Relaxed point defects in Rb2H6B10O19 (P-1)

Each is one defect in a periodic cell, named by the atoms that it adds and removes. Nearby atoms may have rearranged, and its site needn't be the most stable one. Unless it was free, the lattice is the bulk crystal's, which may come from another functional.

One O vacancy (B40H24O75Rb8), relaxed in r2SCAN:
147
Lattice="7.3397 9.2413 -0.1189 -3.4929 -2.0104 11.4134 0.5245 -18.4642 0.1813" pbc="T T T"
O 1.631 -4.161 0.133
O 1.895 -13.414 0.22
O 4.702 -3.302 0.232
O 7.4 2.323 0.181
B 6.605 7.804 0.231
O 4.958 -12.569 0.304
H 2.909 -10.104 0.335
O 7.652 -6.893 0.285
B 6.908 -1.421 0.324
H 2.642 -0.838 0.279
B 3.693 2.29 0.326
B 3.94 -6.93 0.437
O 1.387 0.581 0.547
O 1.671 -8.653 0.633
O 3.209 -1.563 0.591
O 3.459 -10.833 0.665
B 2.377 -5.155 0.742
B 0.859 -3.176 0.717
B 2.655 -14.401 0.821
B 1.148 -12.411 0.806
H 1.304 0.764 1.498
H 1.571 -8.469 1.581
O 6.422 7.932 1.562
O 6.74 -1.286 1.657
O 3.849 2.184 1.67
O 4.052 -7.068 1.782
O 0.746 -3.03 2.045
O 1.051 -12.255 2.136
O 2.352 -5.368 2.069
O 2.663 -14.591 2.151
H 5.694 -0.242 2.512
H 4.612 0.89 2.533
H 6.275 -9.183 2.575
H 5.186 -8.053 2.607
B 2.945 2.85 2.64
B 3.156 -6.388 2.747
B -0.073 -1.992 2.677
B 0.232 -11.223 2.768
Rb -0.652 -5.566 2.82
Rb -0.359 -14.81 2.919
O 5.93 -8.441 3.115
O 5.08 0.245 3.103
O 2.055 1.822 3.215
O 2.261 -7.407 3.336
Rb 3.529 -2.542 3.326
O 0.813 -0.989 3.282
Rb 3.818 -11.882 3.385
O 1.105 -10.231 3.408
O -0.94 -2.639 3.674
O 3.763 3.511 3.664
O -0.65 -11.882 3.755
O 3.979 -5.725 3.768
B 2.045 1.525 4.535
B 0.69 -0.597 4.564
H 5.467 0.759 4.601
B 0.957 -9.84 4.686
H 5.859 -8.37 4.735
B 2.269 -7.704 4.655
B -0.84 -2.364 4.998
B 3.572 3.293 4.993
B -0.558 -11.611 5.071
B 3.803 -5.948 5.096
O 1.347 0.481 5.094
O 1.575 -8.748 5.224
O 2.76 2.273 5.449
O 0.219 -15.343 5.549
O -0.083 -6.108 5.476
O -0.084 -1.305 5.465
O 5.62 1.067 5.537
O 0.179 -10.566 5.578
O 2.994 -6.965 5.564
O 5.914 -8.126 5.698
H 4.997 -4.483 5.747
H 4.755 4.783 5.671
H -0.679 -6.833 5.759
H -0.372 -16.064 5.855
O -1.535 -3.12 5.897
O 1.612 -13.554 6.049
O -1.264 -12.387 5.964
O 4.434 -9.948 6.042
O 1.323 -4.328 5.97
O 4.19 -0.765 5.96
O 4.161 4.056 5.952
O 4.406 -5.195 6.056
O 2.753 -2.548 6.315
O 3.021 -11.762 6.393
B 0.509 -5.344 6.432
B 4.933 0.303 6.437
B 0.809 -14.583 6.508
B 5.188 -8.903 6.549
H -1.388 -2.804 6.833
H -1.138 -12.064 6.865
B 3.645 -10.667 6.927
B 2.043 -3.582 6.88
B 3.398 -1.466 6.853
B 2.319 -12.802 6.965
O 0.612 -14.802 7.832
O 0.326 -5.561 7.762
O 5.03 0.568 7.76
O 5.258 -8.652 7.879
O 3.266 -1.081 8.133
Rb 0.548 0.497 8.074
O 3.481 -10.276 8.205
Rb 0.825 -8.567 8.227
O 2.036 -3.874 8.202
O 2.293 -13.083 8.287
O -1.004 -2.285 8.324
H -0.259 -11.609 8.479
H -0.848 -11.157 8.573
Rb 4.705 3.487 8.598
Rb 5.052 -5.761 8.702
B 4.366 -9.299 8.848
B 1.145 -4.895 8.784
B 4.159 -0.087 8.76
B 1.404 -14.125 8.871
H -0.532 -2.93 8.89
H -1.62 -1.804 8.918
O 3.326 0.962 9.372
O 1.716 3.323 9.351
O 3.554 -8.256 9.483
O 1.951 -5.917 9.461
O 0.241 -4.224 9.749
O 0.49 -13.49 9.822
O -2.36 -10.007 9.868
H 2.777 -2.798 9.947
O -2.159 -19.251 9.968
H 2.988 -12.053 10.032
B 3.21 1.115 10.699
B 1.693 3.104 10.676
B 3.452 -8.101 10.812
B 1.947 -6.112 10.791
O 0.854 -0.491 10.825
O 1.132 -9.685 10.937
O 2.675 -2.637 10.9
O 2.905 -11.874 10.984
B 0.381 -4.337 11.093
H 1.427 -1.209 11.141
B 0.634 -13.604 11.157
H 1.666 -10.437 11.243
B -2.546 -9.872 11.189
O -3.339 -4.382 11.243
O -0.636 1.25 11.193
B -2.317 -19.101 11.298
O -3.056 -13.622 11.333
O -0.36 -7.948 11.301
O 2.443 2.109 11.28
O 2.698 -7.103 11.398
